Relaxed structures: P-4m2 Ga2AsP(100) [zincblende (110)] on P-4m2 AlGaAs2(100) [zincblende (110)]

1 cell of Ga2AsP(100) on 1 of AlGaAs2(100), with [010] along [010]; the film is strained by +2.1% and +2.0% in the plane and −0.9% along its normal. The learned potential PET-MAD placed the film on the substrate, for up to three pairs of terminations. DFT then relaxed up to 6 Å on each side of the interface, with the rest of the substrate held and the rest of the film rigid, and the same atoms of each slab alone.

The interface (6 Al, 18 As, 18 Ga and 6 P atoms), relaxed in r2SCAN+rVV10:
48
Lattice="3.9959 0 0 0 5.6719 0 0 0 60.48" pbc="T T F"
As 1.995 4.082 7.395
Ga 3.993 5.254 8.087
Al 1.998 2.846 9.526
As 3.994 1.431 9.644
As 2.001 4.216 11.599
Ga 0.004 5.653 11.642
As 0 1.421 13.62
Al 1.998 2.836 13.62
Ga 0 0 15.618
As 1.998 4.251 15.618
As 0 1.421 17.616
Al 1.998 2.836 17.616
Ga 0 0 19.614
As 1.998 4.251 19.614
As 0 1.421 21.612
Al 1.998 2.836 21.612
Ga 0 0 23.61
As 1.998 4.251 23.61
As 3.994 1.424 25.599
Al 1.996 2.84 25.614
Ga 3.993 0.005 27.589
As 1.995 4.252 27.621
As 3.992 1.417 29.588
Al 1.994 2.845 29.639
Ga 3.991 5.596 31.528
P 1.993 4.25 31.558
As 3.99 1.416 33.47
Ga 1.992 2.858 33.49
P 1.992 4.25 35.421
Ga 3.99 5.599 35.412
As 3.989 1.415 37.355
Ga 1.992 2.856 37.353
P 1.993 4.252 39.292
Ga 3.992 5.608 39.294
As 3.989 1.415 41.233
Ga 1.992 2.856 41.231
P 1.993 4.252 43.169
Ga 3.992 5.608 43.171
As 3.989 1.415 45.11
Ga 1.992 2.856 45.108
P 1.993 4.252 47.046
Ga 3.992 5.608 47.049
As 3.99 1.385 49.01
Ga 1.994 2.843 48.961
P 1.991 4.261 50.898
Ga 3.992 5.611 51.025
Ga 1.985 2.452 52.394
As 3.982 1.274 53.108

The strained slab of P-4m2 Ga2AsP(100) [zincblende (110)] alone (6 As, 12 Ga and 6 P atoms), relaxed in r2SCAN+rVV10:
24
Lattice="3.9959 0 0 0 5.6719 0 0 0 35.84" pbc="T T F"
P 1.986 4.107 7.074
Ga 3.984 5.229 7.609
As 3.986 1.436 9.122
Ga 1.987 2.873 9.099
P 1.988 4.236 11.076
Ga 3.986 5.591 11.079
As 3.985 1.413 13.015
Ga 1.988 2.855 13.013
P 1.989 4.251 14.951
Ga 3.988 5.607 14.953
As 3.985 1.413 16.892
Ga 1.988 2.855 16.89
P 1.989 4.251 18.828
Ga 3.988 5.607 18.831
As 3.985 1.413 20.769
Ga 1.988 2.855 20.767
P 1.989 4.251 22.705
Ga 3.988 5.607 22.708
Ga 1.99 2.841 24.62
As 3.986 1.384 24.669
P 1.987 4.26 26.558
Ga 3.988 5.61 26.684
Ga 1.981 2.45 28.053
As 3.978 1.273 28.767

The interface (6 Al, 18 As, 18 Ga and 6 P atoms), relaxed in r2SCAN+rVV10:
48
Lattice="3.9959 0 0 0 5.6719 0 0 0 60.48" pbc="T T F"
As 1.995 4.082 7.426
Ga 3.993 5.254 8.118
Al 1.998 2.846 9.558
As 3.994 1.431 9.675
As 2.001 4.216 11.63
Ga 0.004 5.653 11.673
As 0 1.421 13.652
Al 1.998 2.836 13.652
Ga 0 0 15.65
As 1.998 4.251 15.65
As 0 1.421 17.648
Al 1.998 2.836 17.648
Ga 0 0 19.645
As 1.998 4.251 19.645
As 0 1.421 21.643
Al 1.998 2.836 21.643
Ga 0 0 23.641
As 1.998 4.251 23.641
As 3.995 1.424 25.64
Al 1.997 2.834 25.63
As 2.001 4.246 27.623
Ga 0.003 5.67 27.639
As 0.002 1.417 29.642
Al 2.001 2.831 29.611
As 2.005 4.247 31.599
Ga 0.008 0.005 31.66
Ga 2.008 2.762 33.537
P 0.009 1.415 33.567
Ga 0.009 0.014 35.49
As 2.006 4.244 35.481
P 0.01 1.408 37.419
Ga 2.009 2.764 37.421
Ga 0.009 0.012 39.358
As 2.006 4.242 39.359
P 0.01 1.408 41.296
Ga 2.009 2.764 41.298
Ga 0.009 0.012 43.235
As 2.006 4.242 43.237
P 0.01 1.408 45.173
Ga 2.009 2.764 45.175
Ga 0.009 0.012 47.112
As 2.006 4.242 47.114
P 0.009 1.389 49.048
Ga 2.009 2.751 49.044
Ga 0.009 0.02 51.026
As 2.005 4.256 51
Ga 2.001 2.389 52.527
P 0.002 1.258 53.054

The strained slab of P-4m2 Ga2AsP(100) [zincblende (110)] alone (6 As, 12 Ga and 6 P atoms), relaxed in r2SCAN+rVV10:
24
Lattice="3.9959 0 0 0 5.6719 0 0 0 35.84" pbc="T T F"
As 2.003 4.092 7.073
Ga 0.005 5.274 7.785
Ga 2.01 2.764 9.158
P 0.01 1.413 9.279
Ga 0.012 0.001 11.216
As 2.009 4.215 11.171
P 0.01 1.408 13.131
Ga 2.009 2.764 13.134
Ga 0.009 0.012 15.07
As 2.006 4.242 15.072
P 0.01 1.408 17.009
Ga 2.009 2.764 17.011
Ga 0.009 0.012 18.948
As 2.006 4.242 18.95
P 0.01 1.408 20.886
Ga 2.009 2.764 20.888
Ga 0.009 0.012 22.825
As 2.006 4.242 22.827
P 0.009 1.389 24.761
Ga 2.009 2.751 24.757
Ga 0.009 0.02 26.739
As 2.005 4.256 26.713
Ga 2.001 2.389 28.24
P 0.002 1.258 28.767

The interface (6 Al, 18 As, 18 Ga and 6 P atoms), relaxed in r2SCAN+rVV10:
48
Lattice="3.9959 0 0 0 5.6719 0 0 0 60.48" pbc="T T F"
As 3.987 1.241 7.398
Al 1.989 2.427 8.055
Ga 0 0.022 9.545
As 1.997 4.26 9.637
As 3.993 1.405 11.611
Al 1.996 2.828 11.637
Ga 0 0 13.622
As 1.998 4.251 13.622
As 0 1.421 15.62
Al 1.998 2.836 15.62
Ga 0 0 17.618
As 1.998 4.251 17.618
As 0 1.421 19.616
Al 1.998 2.836 19.616
Ga 0 0 21.614
As 1.998 4.251 21.614
As 0 1.421 23.612
Al 1.998 2.836 23.612
Ga 0.005 0.002 25.616
As 2.003 4.249 25.602
As 0.006 1.419 27.621
Al 2.005 2.832 27.59
Ga 0.011 0.006 29.638
As 2.009 4.248 29.578
P 0.01 1.415 31.546
Ga 2.01 2.764 31.516
Ga 0.012 0.017 33.471
As 2.009 4.247 33.457
P 0.017 1.412 35.398
Ga 2.017 2.763 35.394
Ga 0.016 0.017 37.328
As 2.013 4.247 37.33
P 0.017 1.413 39.266
Ga 2.016 2.769 39.268
Ga 0.016 0.017 41.205
As 2.013 4.247 41.207
P 0.017 1.413 43.143
Ga 2.016 2.769 43.145
Ga 0.016 0.017 45.082
As 2.013 4.247 45.084
P 0.017 1.413 47.02
Ga 2.016 2.769 47.023
Ga 0.018 0.003 48.935
As 2.014 4.218 48.984
P 0.015 1.422 50.872
Ga 2.016 2.772 50.999
Ga 0.009 5.284 52.368
As 2.006 4.106 53.082
